Relaxed surfaces of Pd3Mn2Ti5 (R-3m)

Miller indices refer to the conventional cell with roughly a = 4.4 Å, c = 26.8 Å. A slab's termination, or an adsorbate's site, needn't be the most stable one. Unless it was free, the lattice is the bulk crystal's, which may come from another functional.

A (0001) slab (4 Mn, 6 Pd and 10 Ti atoms, net moment 1.1 μB), relaxed in r2SCAN with the first 10 atoms held:
20
Lattice="4.4182 0 0 -2.2091 3.8263 0 0 0 31.8759" pbc="T T F"
Pd 2.209 1.275 11.867
Ti 0 0 12.784
Mn 0 2.551 13.736
Ti 2.209 1.275 14.518
Pd 0 0 15.493
Ti 0 2.551 16.383
Pd 2.209 1.275 17.274
Ti 0 0 18.248
Mn 0 2.551 19.03
Ti 2.209 1.275 19.983
Ti 0 0 7.659
Pd 0 2.551 8.4
Ti 2.209 1.275 9.17
Mn 0 0 10.041
Ti 0 2.551 10.981
Pd 0 0 21.192
Ti 0 2.551 21.611
Mn 2.209 1.275 22.818
Ti 0 0 23.847
Pd 0 2.551 24.116

A (0001) slab (8 Mn, 12 Pd and 20 Ti atoms, net moment 1.2 μB), relaxed in r2SCAN with the first 22 atoms held:
40
Lattice="4.4182 0 0 0 7.6526 0 0 0 32.7663" pbc="T T F"
Ti 2.209 1.275 11.893
Ti 0 5.102 11.893
Mn 0 0 12.846
Mn 2.209 3.826 12.846
Ti 0 2.551 13.628
Ti 2.209 6.377 13.628
Pd 2.209 1.275 14.602
Pd 0 5.102 14.602
Ti 0 0 15.493
Ti 2.209 3.826 15.493
Pd 0 2.551 16.383
Pd 2.209 6.377 16.383
Ti 2.209 1.275 17.358
Ti 0 5.102 17.358
Mn 0 0 18.14
Mn 2.209 3.826 18.14
Ti 0 2.551 19.092
Ti 2.209 6.377 19.092
Pd 2.209 1.275 20.009
Pd 0 5.102 20.009
Ti 0 0 20.926
Ti 2.209 3.826 20.926
Pd 0 0.003 7.823
Ti 2.209 6.082 8.139
Ti 0 2.823 8.204
Mn 2.209 1.175 9.033
Mn 0 5.128 9.236
Ti 2.209 3.754 9.856
Ti 0 0.01 10.281
Pd 2.209 6.302 10.827
Pd 0 2.617 10.954
Mn 0 2.559 21.866
Mn 2.209 6.38 21.872
Ti 2.209 1.278 22.637
Ti 0 5.118 22.711
Pd 2.209 3.85 23.521
Pd 0 7.649 23.592
Ti 0 2.604 24.323
Ti 2.209 6.35 24.308
Pd 2.209 1.308 25.074

A (1 0 -1 10) slab (10 Mn, 15 Pd and 25 Ti atoms, net moment 1.7 μB), relaxed in r2SCAN:
50
Lattice="4.4182 0 0 0 15.6291 0 0 0 23.6486" pbc="T T F"
Ti 0 14.14 7.325
Ti 0 1.442 7.428
Mn 2.209 6.255 7.416
Ti 0 10.95 7.449
Pd 2.209 3.043 7.479
Ti 0 8.022 7.458
Pd 2.209 9.467 7.476
Pd 2.209 12.531 7.578
Mn 2.209 15.519 7.573
Ti 0 4.552 7.719
Ti 2.209 1.55 9.542
Mn 0 9.502 9.543
Ti 2.209 4.663 9.601
Pd 0 6.48 9.57
Ti 2.209 7.919 9.57
Ti 2.209 10.951 9.639
Mn 0 2.948 9.66
Pd 0 12.551 9.702
Ti 2.209 14.026 9.716
Pd 0 15.518 9.714
Ti 0 4.781 11.632
Pd 2.209 0.045 11.845
Ti 0 1.586 11.824
Pd 2.209 3.128 11.804
Mn 2.209 6.29 11.8
Ti 0 7.849 11.826
Pd 2.209 9.401 11.824
Ti 0 10.953 11.822
Mn 2.209 12.512 11.848
Ti 0 14.021 12.016
Pd 0 3.284 13.934
Ti 2.209 4.776 13.932
Pd 0 6.251 13.947
Mn 0 0.225 13.989
Ti 2.209 7.851 14.01
Ti 2.209 14.139 14.047
Ti 2.209 1.623 14.107
Mn 0 9.3 14.106
Ti 2.209 10.883 14.078
Pd 0 12.321 14.078
Ti 0 14.25 15.929
Mn 2.209 3.283 16.076
Pd 2.209 6.271 16.071
Pd 2.209 0.13 16.17
Ti 0 1.73 16.221
Ti 0 7.852 16.199
Pd 2.209 9.335 16.173
Ti 0 10.78 16.191
Mn 2.209 12.547 16.232
Ti 0 4.662 16.324

A (11-20) slab (10 Mn, 15 Pd and 25 Ti atoms, net moment 1.6 μB), relaxed in r2SCAN:
50
Lattice="7.6526 0 0 2.5509 9.0332 0 0 0 23.5364" pbc="T T F"
Ti 5.102 4.517 7.244
Ti 7.696 2.666 7.333
Ti 2.508 6.367 7.333
Pd 0 0 7.406
Mn 5.102 1.863 7.351
Mn 5.102 7.17 7.351
Ti 2.533 0.91 7.497
Pd 2.567 3.631 7.453
Pd 7.636 5.402 7.453
Ti 7.671 8.123 7.497
Ti 6.377 0.906 9.524
Mn 1.21 1.875 9.527
Ti 3.787 2.668 9.545
Pd 6.308 3.613 9.511
Ti 1.275 4.517 9.514
Pd 3.895 5.42 9.511
Ti 6.416 6.366 9.545
Mn 8.993 7.158 9.527
Ti 3.826 8.127 9.524
Pd 3.826 0 9.763
Pd 0 0 11.768
Ti 2.476 0.969 11.768
Mn 5.064 1.877 11.768
Ti 7.583 2.673 11.768
Pd 2.489 3.636 11.768
Ti 5.102 4.517 11.768
Pd 7.714 5.397 11.768
Ti 2.62 6.36 11.768
Mn 5.14 7.156 11.768
Ti 7.727 8.064 11.768
Pd 3.826 0 13.773
Ti 6.377 0.906 14.013
Mn 1.21 1.875 14.009
Ti 3.787 2.668 13.991
Pd 6.308 3.613 14.026
Ti 1.275 4.517 14.022
Pd 3.895 5.42 14.026
Ti 6.416 6.366 13.991
Mn 8.993 7.158 14.009
Ti 3.826 8.127 14.013
Ti 2.533 0.91 16.039
Ti 7.671 8.123 16.039
Pd 0 0 16.131
Pd 2.567 3.631 16.083
Pd 7.636 5.402 16.083
Mn 5.102 1.863 16.185
Ti 7.696 2.666 16.204
Ti 2.508 6.367 16.204
Mn 5.102 7.17 16.185
Ti 5.102 4.517 16.292

A (10-11) slab (12 Mn, 18 Pd and 30 Ti atoms, net moment 4.7 μB), relaxed in r2SCAN:
60
Lattice="8.8364 0 0 -2.2091 9.1228 0 0 0 26.0661" pbc="T T F"
Pd 6.259 9.031 7.661
Ti 1.941 6.573 7.838
Ti 7.197 6.564 7.806
Ti 6.098 0.968 8.23
Pd 2.133 3.379 8.186
Ti 2.304 0.518 8.313
Pd 6.615 3.632 8.338
Ti 4.316 4.769 8.939
Mn 4.493 7.384 8.863
Ti 0.091 4.807 9.116
Mn -0.134 1.972 9.249
Mn 0.1 7.323 9.204
Mn 4.339 2.049 9.529
Ti 2.21 8.494 9.937
Ti -2.014 8.441 10.129
Pd 6.526 5.787 10.296
Pd 2.332 5.921 10.47
Ti 2.196 3.044 10.6
Ti 6.598 3.084 10.792
Pd 6.682 0.389 10.919
Pd 2.366 0.519 11.185
Pd 0.051 4.055 11.622
Pd 4.346 4.205 11.56
Ti -0.051 6.811 11.735
Ti 4.51 6.918 11.668
Ti -0.06 1.495 12.307
Ti 4.589 1.619 12.297
Mn 6.633 7.982 12.7
Mn 2.193 7.999 12.752
Ti 2.209 5.364 13.033
Ti 6.627 5.364 13.033
Mn 2.226 2.728 13.314
Mn 6.622 2.745 13.366
Ti 6.687 0.11 13.759
Ti -0.171 9.109 13.769
Ti 4.469 3.917 14.331
Ti -0.092 3.81 14.398
Pd 4.367 6.672 14.445
Pd 0.072 6.522 14.506
Pd 4.261 1.086 14.881
Pd -0.055 1.216 15.148
Ti 6.657 7.643 15.274
Ti 2.222 7.683 15.466
Pd 2.086 4.806 15.596
Pd 6.728 4.941 15.77
Ti 6.432 2.286 15.937
Ti 2.208 2.234 16.129
Mn 0.08 8.679 16.537
Mn 4.552 8.755 16.817
Mn 4.318 3.404 16.862
Ti 4.327 5.92 16.95
Ti 0.102 5.959 17.127
Mn -0.075 3.343 17.203
Pd 6.64 7.095 17.728
Ti 0.529 0.637 17.836
Ti 4.323 1.087 17.753
Pd 2.286 7.349 17.88
Ti 2.477 4.154 18.228
Ti 6.058 4.164 18.26
Pd 6.996 1.697 18.405

A (10-14) slab (16 Mn, 24 Pd and 40 Ti atoms, net moment 1.2 μB), relaxed in r2SCAN:
80
Lattice="8.8364 0 0 0 10.3743 0 0 0 28.0266" pbc="T T F"
Ti 0 4.551 7.53
Pd 0 10.246 7.911
Ti 2.214 1.318 8.106
Ti 6.622 1.318 8.106
Pd 2.165 6.473 8.117
Pd 6.672 6.473 8.117
Ti 0 7.738 8.495
Mn 4.418 2.739 8.649
Ti 4.418 8.035 8.597
Mn 0 2.599 8.901
Ti 2.148 4.052 9.27
Ti 6.688 4.052 9.27
Mn 2.178 9.307 9.428
Mn 6.659 9.307 9.428
Pd 4.418 5.432 9.605
Ti 4.418 0.337 9.795
Pd 0 5.461 10.14
Ti 0 0.34 10.389
Ti 2.309 6.917 10.58
Ti 6.527 6.917 10.58
Pd 2.273 1.773 10.766
Pd 6.563 1.773 10.766
Pd 0 8.156 11.118
Ti 4.418 3.268 11.302
Ti 0 3.164 11.444
Pd 4.418 8.561 11.379
Mn 2.207 4.631 11.942
Mn 6.63 4.631 11.942
Ti 2.153 9.857 12.121
Ti 6.683 9.857 12.121
Ti 4.418 5.965 12.399
Mn 4.418 0.876 12.71
Ti 0 6.047 12.745
Mn 0 0.913 12.942
Pd 2.283 7.414 13.197
Pd 6.553 7.414 13.197
Ti 2.266 2.339 13.412
Ti 6.571 2.339 13.412
Ti 0 8.914 13.936
Pd 0 3.686 14.026
Pd 4.418 3.841 14
Ti 4.418 8.987 14.091
Ti 2.152 5.187 14.615
Ti 6.684 5.187 14.615
Pd 2.135 0.113 14.83
Pd 6.702 0.113 14.83
Mn 4.418 6.614 15.084
Ti 4.418 1.479 15.282
Mn 0 6.65 15.316
Ti 0 1.561 15.628
Ti 2.265 8.044 15.905
Ti 6.572 8.044 15.905
Mn 2.211 2.895 16.085
Mn 6.625 2.895 16.085
Ti 4.418 4.362 16.583
Pd 0 9.34 16.648
Ti 0 4.259 16.724
Pd 4.418 9.745 16.909
Pd 2.145 5.754 17.261
Pd 6.692 5.754 17.261
Ti 2.109 0.609 17.447
Ti 6.728 0.609 17.447
Ti 4.418 7.186 17.638
Pd 4.418 2.065 17.887
Ti 0 7.19 18.232
Pd 0 2.095 18.422
Mn 2.241 8.594 18.599
Mn 6.596 8.594 18.599
Ti 2.27 3.475 18.756
Ti 6.566 3.475 18.756
Mn 4.418 4.928 19.125
Mn 0 4.787 19.378
Ti 0 9.865 19.429
Ti 4.418 10.163 19.532
Pd 2.253 1.054 19.91
Pd 6.583 1.054 19.91
Ti 2.204 6.209 19.921
Ti 6.632 6.209 19.921
Pd 4.418 7.654 20.115
Ti 4.418 2.975 20.496

A (2 1 -3 10) slab (18 Mn, 27 Pd and 45 Ti atoms, net moment 6.7 μB), relaxed in r2SCAN:
90
Lattice="10.3743 0 0 -1.8816 11.537 0 0 0 24.9663" pbc="T T F"
Mn 4.965 2.913 7.09
Mn 2.291 1.256 7.31
Ti 7.226 1.319 7.516
Ti 0.905 3.821 7.542
Ti 3.819 5.455 7.531
Pd 9.228 5.612 7.523
Ti 8.271 8.118 7.495
Ti 1.502 10.05 7.463
Pd 6.85 10.515 7.451
Pd 2.982 7.91 7.844
Pd 4.712 0.56 8.311
Ti 6.781 4.962 8.334
Ti 10.095 1.019 8.382
Pd -0.794 10.288 8.439
Mn 5.625 7.485 8.531
Ti 4.443 10.062 8.455
Ti 0.428 7.554 8.619
Pd 8.67 3.126 8.819
Ti 3.261 3.089 8.986
Mn 1.934 5.36 9.082
Mn 7.624 0.498 9.724
Ti 6.037 2.637 9.752
Pd 8.076 7.064 9.795
Ti 7.146 9.62 9.754
Ti -0.459 5.176 9.927
Mn 1.909 9.601 9.892
Ti 2.474 0.488 9.999
Pd 0.858 2.814 10.074
Pd 4.719 5.049 10.143
Ti 3.351 7.242 10.22
Pd 10.272 0.148 10.877
Ti -0.549 9.122 10.932
Ti 5.153 0.181 11.011
Pd 4.754 9.544 11.012
Mn 7.407 4.648 11.116
Ti 8.938 2.397 11.316
Mn 3.751 2.336 11.394
Pd 1.005 6.931 11.387
Ti 6.038 7.039 11.368
Ti 2.359 4.577 11.563
Mn 7.592 8.997 12.218
Ti 8.753 6.667 12.438
Ti 6.203 11.22 12.37
Ti 1.424 1.924 12.483
Pd 6.611 1.924 12.483
Pd -0.179 4.469 12.507
Ti 2.588 8.718 12.528
Pd 1.146 10.916 12.459
Ti 5.138 4.165 12.596
Mn 3.748 6.388 12.749
Ti -1.393 10.808 13.403
Mn 9.471 1.512 13.572
Ti 5.303 8.347 13.598
Pd -0.039 8.454 13.579
Ti 4.284 1.451 13.65
Mn 3.933 10.737 13.85
Ti 8.069 3.667 13.955
Pd 6.587 5.842 13.954
Ti 1.515 6.263 14.035
Pd 2.95 3.701 14.089
Ti 7.989 8.144 14.746
Pd 6.621 10.336 14.824
Pd 1.989 1.035 14.893
Ti 0.374 3.361 14.967
Ti 1.425 10.21 15.04
Mn -0.943 5.785 15.074
Ti 7.185 1.212 15.215
Mn 5.598 3.351 15.242
Ti 4.194 5.766 15.212
Pd 3.264 8.321 15.172
Mn -0.968 10.026 15.884
Ti 9.961 0.759 15.98
Pd 4.552 0.722 16.147
Ti 0.538 7.831 16.347
Mn 5.715 7.901 16.435
Pd 1.76 5.097 16.527
Ti 6.897 5.324 16.512
Ti 3.127 2.829 16.584
Ti 4.559 10.423 16.632
Pd 8.51 3.289 16.655
Pd 8.358 7.475 17.123
Ti 1.943 0.027 17.425
Pd 2.112 9.773 17.443
Ti 7.521 9.931 17.436
Ti 5.996 2.529 17.451
Pd 4.49 4.871 17.515
Ti -0.535 5.335 17.503
Ti 3.07 7.268 17.471
Mn 0.556 2.593 17.656
Mn 8.257 0.935 17.876

A (11-23) slab (10 Mn, 15 Pd and 25 Ti atoms, net moment 1.6 μB), relaxed in r2SCAN with the first 19 atoms held:
50
Lattice="7.6526 0 0 -1.2754 9.2994 0 0 0 25.1978" pbc="T T F"
Ti 0 0.477 10.756
Pd 2.551 1.423 10.987
Ti 5.102 2.288 11.199
Pd 0 3.153 11.41
Ti 2.551 4.1 11.642
Mn 5.102 4.859 11.828
Ti 0 5.785 12.054
Pd 2.551 6.675 12.272
Ti 5.102 7.566 12.489
Mn 0 8.491 12.716
Ti 2.551 9.251 12.902
Pd 6.377 0.898 13.133
Ti 1.275 1.763 13.345
Pd 3.826 2.628 13.556
Ti 6.377 3.575 13.788
Mn 1.275 4.335 13.973
Ti 3.826 5.26 14.2
Pd 6.377 6.151 14.417
Ti 1.275 7.041 14.635
Mn 4.945 5.907 7.545
Ti 2.174 5.118 7.649
Ti -0.106 6.832 7.916
Pd 2.413 7.835 8.096
Mn 1.264 0.281 8.292
Ti 4.995 8.563 8.304
Ti 3.886 1.182 8.584
Pd 6.482 1.883 8.963
Ti 1.418 2.907 9.064
Pd 4.036 3.797 9.24
Ti 6.58 4.548 9.311
Mn 1.211 5.462 9.757
Ti 3.71 6.364 9.876
Pd 6.275 7.056 10.234
Ti 1.191 8.136 10.324
Mn 3.787 9.035 10.541
Mn 3.818 7.986 14.839
Pd 2.531 0.283 15.136
Ti 6.335 8.802 15.063
Ti 5.076 1.227 15.533
Pd -0.03 2.194 15.761
Ti 2.599 3.037 15.982
Ti 0.142 4.771 16.228
Mn 5.178 3.889 16.296
Pd 2.591 5.717 16.452
Ti 5.053 6.708 16.656
Mn 0.085 7.528 17.07
Ti 2.733 8.393 17.156
Pd 5.38 9.291 17.339
Ti 1.609 0.875 17.501
Pd 4.207 1.702 17.805

A (11-26) slab (12 Mn, 18 Pd and 30 Ti atoms, net moment 3.5 μB), relaxed in r2SCAN:
60
Lattice="7.6526 0 0 2.5509 10.0558 0 0 0 26.2651" pbc="T T F"
Mn 8.059 7.168 7.311
Ti 0.703 2.02 7.674
Pd 2.688 3.74 7.806
Ti 3.766 8.665 7.902
Ti 5.288 4.058 8.047
Pd 6.409 8.968 8.365
Pd 7.741 4.79 8.484
Ti 8.983 9.811 8.637
Ti 2.564 6.112 8.901
Mn 5.351 6.505 9.041
Ti 3.697 1.508 9.103
Mn 1.241 0.605 9.327
Pd 6.496 2.297 9.634
Ti 7.849 7.296 9.947
Ti 1.562 3.13 10.067
Pd 4.166 4.167 10.331
Pd 2.601 8.34 10.504
Ti 5.117 9.006 10.569
Ti 6.715 4.829 10.856
Mn 7.639 9.927 10.995
Mn 1.527 5.564 11.292
Ti 7.574 0.642 11.579
Ti 3.851 6.357 11.667
Pd 2.552 1.217 11.855
Ti 5.084 2.228 11.984
Pd 6.177 7.245 12.165
Pd 7.845 3.084 12.453
Ti 8.83 7.855 12.672
Ti 2.67 3.81 12.771
Mn 5.212 4.496 13.137
Mn 3.716 8.822 13.128
Ti 6.258 9.507 13.494
Ti 7.75 5.462 13.593
Pd 6.185 0.177 13.813
Pd 2.751 6.073 14.101
Ti 1.293 1.033 14.282
Pd 3.825 2.045 14.41
Ti 5.077 6.96 14.598
Ti 6.455 2.619 14.686
Mn 7.401 7.754 14.973
Mn 1.289 3.39 15.27
Ti 2.213 8.488 15.409
Ti 3.811 4.311 15.696
Pd 6.327 4.977 15.761
Pd 4.762 9.15 15.934
Ti 4.815 0.131 16.198
Ti 8.732 6.021 16.318
Pd 7.534 0.964 16.631
Mn 5.136 2.656 16.938
Ti 2.68 1.753 17.162
Mn 3.577 6.812 17.224
Ti 6.364 7.205 17.364
Ti 7.598 3.506 17.628
Pd 8.839 8.527 17.781
Pd 2.519 4.349 17.9
Ti 3.64 9.259 18.218
Ti 5.162 4.653 18.364
Pd 6.24 9.577 18.459
Ti 5.675 1.241 18.591
Mn 8.521 6.149 18.954
